Relaxed structures: Sc5C

Shear strain was applied to Sc5C between [11-20] and [1-100]. The strain is the decrease of the right angle between them, in hundredths of a radian. Only the atoms relaxed in the strained cells.

Sc5C (R-3m), relaxed in r2SCAN (VASP):
{"group": "R-3m", "cell": {"a": 3.316, "c": 40.956}, "sites": [["C", "3b", 0, 0, 0.5], ["Sc", "3a", 0, 0, 0], ["Sc", "6c", 0, 0, 0.1968], ["Sc", "6c", 0, 0, 0.3983]]}

Sc5C (R-3m), +1.5% shear strain between [11-20] and [1-100], relaxed in r2SCAN (VASP):
{"group": "P-1", "cell": {"a": 3.295, "b": 3.317, "c": 13.781, "alpha": 83.15, "beta": 83.16, "gamma": 60.65}, "sites": [["C", "1h", 0.5, 0.5, 0.5], ["Sc", "1a", 0, 0, 0], ["Sc", "2i", 0.1968, 0.1958, 0.4095], ["Sc", "2i", 0.3983, 0.4004, 0.8051]]}

Sc5C (R-3m), +1.5% shear strain between [11-20] and [1-100], relaxed in PBEsol (VASP):
{"group": "P-1", "cell": {"a": 3.237, "b": 3.259, "c": 13.63, "alpha": 83.19, "beta": 83.21, "gamma": 60.65}, "sites": [["C", "1h", 0.5, 0.5, 0.5], ["Sc", "1a", 0, 0, 0], ["Sc", "2i", 0.197, 0.1957, 0.4088], ["Sc", "2i", 0.3981, 0.4016, 0.8073]]}

Sc5C (R-3m), +3% shear strain between [11-20] and [1-100], relaxed in r2SCAN (VASP):
{"group": "P-1", "cell": {"a": 3.273, "b": 3.317, "c": 13.78, "alpha": 83.21, "beta": 83.24, "gamma": 61.29}, "sites": [["C", "1h", 0.5, 0.5, 0.5], ["Sc", "1a", 0, 0, 0], ["Sc", "2i", 0.1966, 0.1948, 0.4095], ["Sc", "2i", 0.3988, 0.4028, 0.8052]]}

Sc5C (R-3m), +3% shear strain between [11-20] and [1-100], relaxed in PBEsol (VASP):
{"group": "P-1", "cell": {"a": 3.216, "b": 3.259, "c": 13.629, "alpha": 83.25, "beta": 83.28, "gamma": 61.29}, "sites": [["C", "1h", 0.5, 0.5, 0.5], ["Sc", "1a", 0, 0, 0], ["Sc", "2i", 0.1968, 0.1944, 0.4088], ["Sc", "2i", 0.3999, 0.4064, 0.8074]]}

Sc5C (R-3m), +4.5% shear strain between [11-20] and [1-100], relaxed in r2SCAN (VASP):
{"group": "P-1", "cell": {"a": 3.252, "b": 3.317, "c": 13.778, "alpha": 83.27, "beta": 83.31, "gamma": 61.95}, "sites": [["C", "1h", 0.5, 0.5, 0.5], ["Sc", "1a", 0, 0, 0], ["Sc", "2i", 0.1963, 0.1939, 0.4095], ["Sc", "2i", 0.3997, 0.4061, 0.8053]]}

Sc5C (R-3m), +4.5% shear strain between [11-20] and [1-100], relaxed in PBEsol (VASP):
{"group": "P-1", "cell": {"a": 3.195, "b": 3.259, "c": 13.627, "alpha": 83.31, "beta": 83.36, "gamma": 61.95}, "sites": [["C", "1h", 0.5, 0.5, 0.5], ["Sc", "1a", 0, 0, 0], ["Sc", "2i", 0.1964, 0.1932, 0.4088], ["Sc", "2i", 0.4018, 0.4099, 0.8076]]}
